Relaxed point defects in IrSiS (P21/c)

Each is one defect in a periodic cell, named by the atoms that it adds and removes. Nearby atoms may have rearranged, and its site needn't be the most stable one. Unless it was free, the lattice is the bulk crystal's, which may come from another functional.

One Ir vacancy (Ir23S24Si24, net moment 1 μB), relaxed in r2SCANh:
71
Lattice="1.4838 0 11.023 8.0239 -5.8817 -5.5416 8.0239 5.8817 -5.5416" pbc="T T T"
Si 10.691 0.767 -7.303
Ir 12.916 -0.031 -7.179
Ir 10.043 -2.981 -6.712
Ir 10.058 2.91 -6.703
Si 12.276 -2.177 -6.589
S 15.103 -0.676 -6.36
S 9.245 -0.667 -6.3
S 12.638 0.669 -4.82
Si 9.566 -3.619 -4.562
Si 9.55 2.194 -4.535
Ir 11.809 -2.918 -4.426
Ir 11.795 2.975 -4.415
Ir 8.968 0.026 -3.944
Ir 14.825 0.036 -3.942
Si 11.192 -0.765 -3.821
S 8.131 -2.272 -3.534
S 8.155 3.593 -3.535
S 11.551 -3.609 -2.052
S 11.541 2.271 -2.057
S 5.688 -3.612 -2.042
S 5.69 2.267 -2.036
Si 2.649 0.73 -1.751
Si 8.518 0.758 -1.785
Si 14.397 0.758 -1.764
Ir 10.744 -0.034 -1.661
Si 8.61 -5.131 -1.596
Ir 4.894 -0.034 -1.638
Ir 16.617 -0.022 -1.64
Ir 7.882 -3 -1.192
Ir 7.882 2.891 -1.186
Si 10.111 -2.172 -1.055
Si 10.092 3.703 -1.06
Si 4.246 -2.177 -1.045
S 7.069 -0.679 -0.776
S 12.925 -0.668 -0.796
S 1.307 -0.667 -0.693
S 4.569 0.654 0.717
S 10.452 0.664 0.695
S 16.286 0.702 0.713
Si 7.424 -3.704 0.996
Si 7.421 2.169 0.98
Si 13.258 2.171 0.957
Ir 9.647 -2.906 1.104
Ir 9.646 2.97 1.106
Ir 6.776 0.023 1.582
Ir 12.621 0.029 1.569
Si 9.007 -0.76 1.702
Si 14.885 -0.73 1.658
Si 9.031 5.106 1.748
Si 3.189 -0.786 1.787
S 5.973 -2.28 1.979
S 11.829 -2.272 1.958
S 5.98 3.605 1.982
S 11.826 3.608 1.962
S 9.365 -3.605 3.462
S 9.363 2.28 3.465
Si 6.344 0.773 3.748
Ir 2.738 -0.024 3.918
Ir 8.563 -0.03 3.859
Ir 5.699 -2.978 4.334
Ir 5.705 2.913 4.344
Si 7.916 -2.171 4.465
Si 7.939 3.72 4.489
S 4.928 -0.672 4.748
S 8.272 0.671 6.22
S 2.437 0.67 6.264
Si 5.257 2.175 6.506
Ir 7.446 -2.905 6.62
Ir 7.473 2.976 6.626
Ir 4.618 0.034 7.108
Si 6.831 -0.76 7.222
